Relaxed structures: Fm-3m ThO2(111) on P-3m1 Ac2O3(0001)

1 cell of ThO2(111) on 1 of Ac2O3(0001), with [1-10] along [11-20]; the film is strained by +3.4% and +3.4% in the plane and −3.9% along its normal. The learned potential PET-MAD placed the film on the substrate, for up to three pairs of terminations. DFT then relaxed up to 6 Å on each side of the interface, with the rest of the substrate held and the rest of the film rigid, and the same atoms of each slab alone.

The interface (6 Ac, 21 O and 6 Th atoms), relaxed in r2SCAN+rVV10:
33
Lattice="4.0848 0 0 -2.0424 3.5375 0 0 0 50.4" pbc="T T F"
O -0.008 2.362 7.653
Ac 2.034 1.182 8.156
O 4.076 0.004 9.725
Ac -0.004 2.357 11.155
O 2.044 1.18 11.862
O 0 2.358 13.633
Ac 2.042 1.179 14.326
O 0 0 15.856
Ac 0 2.358 17.387
O 2.042 1.179 18.08
O 0.001 2.358 19.9
Ac 2.043 1.179 20.595
O -2.039 3.535 22.122
Ac 0.003 2.354 23.641
O 2.045 1.176 24.372
O 0.003 2.354 26.074
Th 2.046 1.175 26.803
O -2.039 3.533 27.567
O 2.046 1.175 29.154
Th -2.038 3.533 29.919
O 0.004 2.354 30.673
O -2.038 3.533 32.295
Th 0.004 2.353 33.034
O 2.048 1.174 33.778
O 0.005 2.353 35.397
Th 2.047 1.174 36.136
O -2.037 3.533 36.88
O 2.047 1.174 38.499
Th 2.044 3.533 39.256
O 0.005 2.353 40.027
O -2.04 3.536 41.532
Th 0 2.353 42.322
O 2.042 1.177 42.959

The strained slab of Fm-3m ThO2(111) alone (12 O and 6 Th atoms), relaxed in r2SCAN+rVV10:
18
Lattice="4.0848 0 0 -2.0424 3.5375 0 0 0 30.24" pbc="T T F"
O 0.011 2.344 6.681
Th 2.055 1.163 7.358
O -2.031 3.523 8.141
O 2.054 1.164 9.658
Th -2.03 3.522 10.446
O 0.012 2.343 11.203
O -2.03 3.522 12.829
Th 0.012 2.343 13.569
O 2.055 1.164 14.313
O 0.012 2.343 15.932
Th 2.054 1.164 16.671
O -2.03 3.522 17.415
O 2.054 1.164 19.034
Th -2.034 3.523 19.791
O 0.012 2.342 20.562
O -2.033 3.526 22.067
Th 0.008 2.343 22.857
O 2.049 1.167 23.494
